Relaxed crystal structures

CaPd4Al8 (I4/mmm), relaxed in r2SCAN+rVV10:
{"group": "I4/mmm", "cell": {"a": 8.793, "c": 5.393}, "sites": [["Ca", "2a", 0, 0, 0], ["Pd", "8f", 0.25, 0.25, 0.25], ["Al", "8i", 0.3484, 0, 0], ["Al", "8j", 0.2765, 0.5, 0]]}

BaCu4Al8 (I4/mmm), relaxed in r2SCAN+rVV10:
{"group": "I4/mmm", "cell": {"a": 8.96, "c": 5.151}, "sites": [["Ba", "2a", 0, 0, 0], ["Cu", "8f", 0.25, 0.25, 0.25], ["Al", "8i", 0.3514, 0, 0], ["Al", "8j", 0.273, 0.5, 0]]}

DyCr4Al8 (I4/mmm), relaxed in r2SCAN+rVV10:
{"group": "I4/mmm", "cell": {"a": 8.987, "c": 5.172}, "sites": [["Dy", "2a", 0, 0, 0], ["Cr", "8f", 0.25, 0.25, 0.25], ["Al", "8i", 0.3484, 0, 0], ["Al", "8j", 0.2752, 0.5, 0]]}

DyCr4Al8 (I4/mmm), relaxed in LDA:
{"group": "I4/mmm", "cell": {"a": 8.74, "c": 4.965}, "sites": [["Dy", "2a", 0, 0, 0], ["Cr", "8f", 0.25, 0.25, 0.25], ["Al", "8i", 0.3349, 0, 0], ["Al", "8j", 0.2787, 0.5, 0]]}

LiNi4Al8 (I4/mmm), relaxed in r2SCAN+rVV10:
{"group": "I4/mmm", "cell": {"a": 8.4, "c": 5.041}, "sites": [["Li", "2a", 0, 0, 0], ["Ni", "8f", 0.25, 0.25, 0.25], ["Al", "8i", 0.3343, 0, 0], ["Al", "8j", 0.2764, 0.5, 0]]}

ThCu4Al8 (I4/mmm), relaxed in r2SCAN+rVV10:
{"group": "I4/mmm", "cell": {"a": 8.833, "c": 5.105}, "sites": [["Th", "2a", 0, 0, 0], ["Cu", "8f", 0.25, 0.25, 0.25], ["Al", "8i", 0.3504, 0, 0], ["Al", "8j", 0.2785, 0.5, 0]]}

CeCu4Al8 (I4/mmm), relaxed in r2SCAN+rVV10:
{"group": "I4/mmm", "cell": {"a": 8.791, "c": 5.106}, "sites": [["Ce", "2a", 0, 0, 0], ["Cu", "8f", 0.25, 0.25, 0.25], ["Al", "8i", 0.3486, 0, 0], ["Al", "8j", 0.2787, 0.5, 0]]}

HoCu4Al8 (I4/mmm), relaxed in r2SCAN+rVV10:
{"group": "I4/mmm", "cell": {"a": 8.71, "c": 5.072}, "sites": [["Ho", "2a", 0, 0, 0], ["Cu", "8f", 0.25, 0.25, 0.25], ["Al", "8i", 0.3479, 0, 0], ["Al", "8j", 0.2814, 0.5, 0]]}

SmCr4Al8 (I4/mmm), relaxed in r2SCAN+rVV10:
{"group": "I4/mmm", "cell": {"a": 9.038, "c": 5.186}, "sites": [["Sm", "2a", 0, 0, 0], ["Cr", "8f", 0.25, 0.25, 0.25], ["Al", "8i", 0.3496, 0, 0], ["Al", "8j", 0.2738, 0.5, 0]]}

YPd4Al8 (I4/mmm), relaxed in r2SCAN+rVV10:
{"group": "I4/mmm", "cell": {"a": 8.773, "c": 5.378}, "sites": [["Y", "2a", 0, 0, 0], ["Pd", "8f", 0.25, 0.25, 0.25], ["Al", "8i", 0.3483, 0, 0], ["Al", "8j", 0.2792, 0.5, 0]]}
